Relaxed structures from a DFT study of gaseous GaCl3(AsH3); name: (arsine)trichlorogallium

They can include metastable forms and fragments. An ion may have rearranged or come apart. Learned potentials proposed many of the starting structures.

The neutral form of GaCl3(AsH3) (1 As, 3 Cl, 1 Ga and 3 H atoms, singlet), relaxed in ωB97X-D3(BJ):
8
pbc="F F F"
Ga 0.991 0.068 -0.964
Cl 1.143 -2.007 -1.5
Cl 0.052 1.374 -2.386
Cl 2.596 0.892 0.201
As -0.824 -0.056 0.8
H -1.262 1.227 1.436
H -2.15 -0.62 0.393
H -0.546 -0.878 2.02

The cation of GaCl3(AsH3) (1 As, 3 Cl, 1 Ga and 3 H atoms, charge +1, doublet), relaxed in ωB97X-D3(BJ):
8
pbc="F F F"
Ga 1.828 -0.262 -1.011
Cl 3.472 -0.822 -2.131
Cl 0.104 -1.576 -0.847
Cl 1.465 1.499 0.096
As -1.361 0.106 0.859
H -1.846 1.062 -0.178
H -2.46 -0.884 1.077
H -1.202 0.878 2.134

The anion of GaCl3(AsH3) (1 As, 3 Cl, 1 Ga and 3 H atoms, charge -1, doublet), relaxed in ωB97X-D3(BJ):
8
pbc="F F F"
Ga -2.045 -0.766 -0.975
Cl -1.389 -2.283 0.552
Cl -0.284 -0.413 -2.336
Cl -2.41 1.17 0.107
As 1.934 0.578 0.192
H 1.179 -0.661 0.607
H 0.702 1.45 0.223
H 2.312 0.926 1.63
